Relaxed surfaces of Sn8Si4TeSe5S10 (P1)

Miller indices refer to the conventional cell with roughly a = 6.5 Å, b = 13.5 Å, c = 8.8 Å, alpha = 89.1°, beta = 110.5°, gamma = 90.2°. A slab's termination, or an adsorbate's site, needn't be the most stable one. Unless it was free, the lattice is the bulk crystal's, which may come from another functional.

A (10-1) slab (20 S, 10 Se, 8 Si, 16 Sn and 2 Te atoms), relaxed in r2SCAN+rVV10 with the first 28 atoms held:
56
Lattice="8.9204 0 0 0.2008 13.4635 0 0 0 23.9052" pbc="T T F"
Si 6.479 4.767 9.546
Si 6.65 11.556 9.601
Se 4.244 4.608 10.038
Sn 1.015 5.61 10.122
Se 4.429 11.421 10.112
S 7.377 2.982 10.231
Sn 1.202 12.37 10.152
S 7.523 9.732 10.258
S 7.345 6.441 10.482
S 7.56 13.197 10.547
S 1.888 1.426 10.556
S 1.965 8.044 10.628
Sn 4.751 1.864 10.696
Sn 5.061 8.645 10.75
Sn 6.507 5.138 13.156
Sn 6.652 11.996 13.217
Se 0.421 4.754 13.296
Se 0.574 11.588 13.354
S 3.761 3.143 13.564
Sn 1.317 2.109 13.714
S 3.727 6.481 13.697
Sn 1.467 8.917 13.687
S 3.878 9.939 13.708
S 3.883 13.183 13.702
Te 7.105 8.029 13.829
Se 6.874 1.279 13.901
Si 4.634 1.45 14.451
Si 4.672 8.18 14.539
Se 6.784 4.822 7.294
Sn 3.764 5.111 7.333
Se 6.947 11.66 7.352
Sn 3.944 11.959 7.403
S 1.28 3.221 7.583
Sn 7.725 2.264 7.73
S 1.269 6.514 7.681
Sn 7.87 9.08 7.719
S 1.401 10.008 7.728
S 1.405 13.222 7.689
Te 4.602 8.027 7.812
Se 4.362 1.278 7.91
Si 2.133 1.513 8.436
Si 2.19 8.239 8.524
Si 0.079 4.765 15.574
Si 0.241 11.542 15.628
Se 6.768 4.532 15.99
Se 6.938 11.346 16.046
S 0.995 2.96 16.217
Sn 3.517 5.651 16.16
S 1.157 9.713 16.248
Sn 3.675 12.428 16.197
S 0.926 6.447 16.485
S 1.115 13.209 16.526
S 4.418 1.407 16.55
Sn 7.465 1.736 16.586
S 4.487 8.028 16.627
Sn 7.749 8.492 16.679

A (10-1) slab (40 S, 20 Se, 16 Si, 32 Sn and 4 Te atoms), relaxed in r2SCAN+rVV10 with the first 28 atoms held:
112
Lattice="13.465 0 0 -0.2661 17.8389 0 0 0 26.3112" pbc="T T F"
Sn 11.961 2.447 13.217
Sn 5.101 2.49 13.156
Sn 4.968 11.409 13.156
Sn 11.828 11.367 13.217
Se 4.627 8.57 13.296
Se 4.494 17.489 13.296
Se 11.463 8.519 13.354
Se 11.329 17.438 13.354
S 3.066 5.206 13.564
S 2.933 14.125 13.564
S 9.863 5.19 13.708
S 13.107 5.234 13.702
S 6.403 5.289 13.697
Sn 1.995 7.634 13.714
Sn 8.805 7.585 13.687
S 9.73 14.11 13.708
S 6.27 14.209 13.697
S 12.974 14.153 13.702
Sn 8.672 16.505 13.687
Sn 1.862 16.553 13.714
Te 8.001 1.935 13.829
Te 7.868 10.855 13.829
Se 1.249 2.066 13.901
Se 1.116 10.985 13.901
Si 1.386 4.308 14.451
Si 8.115 4.37 14.539
Si 1.253 13.227 14.451
Si 7.982 13.29 14.539
Se 4.9 2.411 7.263
Se 11.714 2.364 7.295
Se 4.793 11.398 7.345
Sn 4.987 5.361 7.356
Sn 11.958 5.395 7.425
Se 11.591 11.233 7.409
Sn 11.19 14.071 7.468
Sn 2.266 1.268 7.606
Sn 9.094 1.313 7.584
Sn 2.292 10.414 7.639
Sn 8.983 10.235 7.725
Te 8.108 13.55 7.739
S 3.128 16.735 7.657
S -0.252 17.029 7.744
S 6.481 16.977 7.651
Te 7.922 4.633 7.823
S 9.944 7.791 7.825
S 3.185 7.89 7.831
S 6.482 8.031 7.774
S 9.909 16.806 7.839
S 13.178 7.944 7.871
Se 1.292 4.819 7.986
Se 1.055 13.692 7.998
Si 1.365 15.881 8.484
Si 8.097 15.958 8.518
Si 1.468 7.037 8.641
Si 8.159 7.027 8.621
Si 4.738 2.696 9.488
Si 11.508 2.676 9.509
Si 4.576 11.74 9.532
Si 11.379 11.481 9.659
Sn 5.063 16.687 9.757
Se 4.501 4.93 10.049
S 2.943 1.749 10.141
S 9.691 1.718 10.148
Se 11.331 4.887 10.053
Sn 5.472 8.209 10.135
Sn 12.245 17.017 10.136
S 2.793 10.759 10.186
Se 11.242 13.72 10.225
Sn 12.197 8.057 10.28
S 9.579 10.551 10.257
Se 4.361 13.86 10.339
S 13.125 1.819 10.584
S 6.346 1.871 10.571
S 7.811 15.961 10.621
S 1.278 16.161 10.619
Sn 8.223 3.908 10.683
Sn 1.673 4.176 10.66
S 7.887 7.197 10.716
S 13.014 10.629 10.676
S 6.155 10.854 10.698
Sn 1.603 13.292 10.667
Sn 8.392 13.277 10.7
S 1.249 7.182 10.779
Si 4.59 8.886 15.521
Si 11.409 8.777 15.648
Si 11.268 17.747 15.633
Si 4.495 17.808 15.57
Se 11.312 2.106 16.146
Se 4.474 2.196 16.112
Sn 5.458 5.142 16.097
Sn 12.075 14.384 16.123
Sn 12.288 5.319 16.17
Se 11.422 11 16.209
Sn 5.431 14.426 16.151
S 9.551 7.964 16.295
Se 4.33 11.026 16.321
S 9.459 16.804 16.26
S 2.704 16.9 16.251
S 3 7.823 16.452
S 13.08 7.865 16.497
S 12.939 16.858 16.523
S 6.191 16.98 16.476
Sn 1.696 1.486 16.598
S 1.322 4.5 16.555
S 7.914 4.495 16.633
Sn 0.765 10.68 16.629
S 1.117 13.38 16.579
S 7.83 13.46 16.631
Sn 8.522 1.31 16.684
S 6.257 8.165 16.683
Sn 8.182 10.242 16.686
Sn 4.325 9.135 18.306

A (021) slab (20 S, 10 Se, 8 Si, 16 Sn and 2 Te atoms), relaxed in r2SCAN+rVV10 with the first 20 atoms held:
56
Lattice="6.5347 0 0 0.4755 21.0545 0 0 0 24.1012" pbc="T T F"
Si 4.056 19.513 10.205
Si 0.495 9.056 10.264
Se 4.291 4.325 10.612
Se 1.334 14.806 10.708
S 5.857 7.632 11.271
S 2.966 18.086 11.296
S 0.906 2.7 11.42
S 4.515 13.274 11.49
Sn 3.615 10.026 11.563
Se 0.864 10.918 11.585
Te 3.879 0.494 11.692
Sn 0.716 20.654 11.71
Sn 1.593 5.173 12.391
Sn 5.161 15.735 12.457
Se 2.787 8.123 13.539
Se 6.392 18.635 13.634
S 5.936 5.443 13.794
S 2.933 16.026 13.802
S 0.74 0.8 14.117
S 4.202 11.316 14.083
Sn 2.232 9.671 7.643
Sn 5.759 20.198 7.597
Se 5.734 1.855 8.224
Se 2.795 12.31 8.335
S 3.252 20.134 8.338
S 6.263 9.667 8.377
S 4.295 15.483 8.841
S 0.75 5.005 8.853
Sn 5.127 6.439 9.017
Sn 2.135 16.915 9.075
Sn 3.062 2.148 9.345
Sn 6.614 12.629 9.475
S 6.024 18.814 9.72
Si 6.283 3.439 9.824
S 2.422 8.233 9.769
Si 3.327 13.954 9.892
Sn 2.034 12.904 14.385
Sn 5.039 2.313 14.483
S 2.357 4.156 14.687
Sn 6.398 8.691 14.777
S 5.861 14.672 14.754
Sn 3.467 19.112 14.829
Si 3.208 9.805 15.156
Si 6.817 20.306 15.233
Si 0.479 4.824 15.518
Si 3.986 15.409 15.539
Sn 3.672 6.419 15.792
Sn 0.593 16.895 15.866
Se 1.294 10.687 16.029
Se 4.412 0.07 16.127
S 5.972 3.392 16.616
S 2.893 13.978 16.582
S 4.432 9.003 16.654
S 1.518 19.511 16.714
Se 4.493 17.289 16.782
Te 0.956 6.864 16.946

A (-111) slab (20 S, 10 Se, 8 Si, 16 Sn and 2 Te atoms), relaxed in r2SCAN+rVV10 with the first 27 atoms held:
56
Lattice="8.9204 0 0 2.7527 14.6924 0 0 0 27.8559" pbc="T T F"
Sn 4.019 12.54 11.59
Sn 7.303 4.881 11.748
S 4.44 4.423 11.801
Te 9.657 11.788 12.084
Si 9.001 0.991 12.294
Sn 3.553 1.96 12.464
S 0.991 2.876 12.485
S 6.279 10.322 12.597
Sn 9.059 8.875 12.652
Si 7.224 12.216 12.669
Se 6.78 1.078 12.816
Se 2.973 8.582 12.938
S 3.706 14.289 13.64
S 6.313 7.222 13.841
Sn 3.869 6.34 14.402
Sn 10.165 13.498 14.534
S 7.069 12.9 14.669
Se 9.426 5.659 14.912
Si 2.663 9.468 15.023
Sn 6.118 10.473 15.203
S 3.528 11.378 15.192
Si 7.186 6.04 15.344
Sn 9.003 2.874 15.413
S 6.234 4.155 15.37
Se 9.348 9.524 15.538
Se 2.925 2.557 15.705
S 3.561 8.119 16.379
Se 9.306 6.295 7.562
Sn 6.552 5.653 7.753
S 3.739 4.879 8.406
Sn 1.318 4.145 9.048
Se 6.875 3.338 9.315
Si 8.961 7.24 9.635
Si 4.632 3.638 9.832
S 3.805 1.694 9.896
S 9.6 9.153 9.876
Se 6.661 7.065 10.075
Se 0.296 0.119 10.207
Sn 9.009 14.63 10.34
S 9.843 5.835 10.997
S 6.454 13.519 11.223
S 5.995 0.994 16.613
Sn 3.576 0.091 16.911
Sn 9.935 7.3 17.151
S 6.966 6.873 17.277
Si 2.657 3.409 17.806
Sn 6.12 4.462 17.956
Te 2.907 14.04 17.997
S 3.593 5.226 18.095
Se 9.352 3.605 18.293
Si 6.738 0.12 18.38
S 8.094 13.308 19.016
S 3.277 1.746 19.084
Sn 0.691 1.398 19.968
S 6.74 1.541 20.009
Sn 4.76 0.241 20.852

A (100) slab (20 S, 10 Se, 8 Si, 16 Sn and 2 Te atoms), relaxed in r2SCAN+rVV10 with the first 20 atoms held:
56
Lattice="8.7607 0 0 0.2368 13.4629 0 0 0 26.844" pbc="T T F"
Sn 6.367 2.17 11.707
Sn 6.541 8.979 11.721
Sn 2.174 1.897 11.874
Sn 2.408 8.678 12.057
Si 4.239 4.79 12.195
Si 4.372 11.579 12.283
S 4.41 3.015 13.328
S 8.254 3.208 13.266
S 8.16 6.548 13.305
S 8.315 13.25 13.347
S 4.542 9.765 13.379
S 8.285 10.006 13.381
S 4.236 6.477 13.453
S 4.394 13.233 13.578
Si 8.268 1.528 14.527
Si 8.28 8.258 14.548
Sn 1.783 5.204 14.834
Sn 1.892 12.063 14.909
Sn 6.362 5.647 14.978
Sn 6.523 12.407 15.06
S 1.549 6.513 7.259
S 1.778 13.217 7.288
S 1.464 3.275 7.414
S 1.608 10.044 7.496
Si 1.636 1.489 8.48
Si 1.694 8.21 8.501
Sn 3.619 4.2 8.63
Sn 3.813 10.983 8.713
Sn 0.096 5.471 9.035
Sn 0.286 12.15 9.006
Se 3.715 1.507 9.527
Te 4.017 8.084 9.573
S 0.158 1.264 9.991
S 0.246 7.972 10.028
Se 5.967 4.752 10.736
Se 6.089 11.588 10.808
Se 2.187 4.664 11.058
Se 2.343 11.44 11.116
Se 1.531 1.366 15.735
Te 1.826 8.143 15.7
S 6.664 1.447 15.918
S 6.718 8.092 15.964
Se 3.74 4.597 16.797
Se 3.86 11.404 16.891
Se 8.818 4.894 17.207
Se 8.913 11.649 17.236
Sn 8.643 0.878 18.011
Sn 3.482 1.724 18.023
Sn 8.819 7.554 18.073
Sn 3.654 8.537 18.166
Si 2.096 4.825 18.321
Si 2.178 11.587 18.378
S 2.189 6.609 19.468
S 2.258 13.395 19.469
S 2.072 3.127 19.563
S 2.126 9.89 19.631
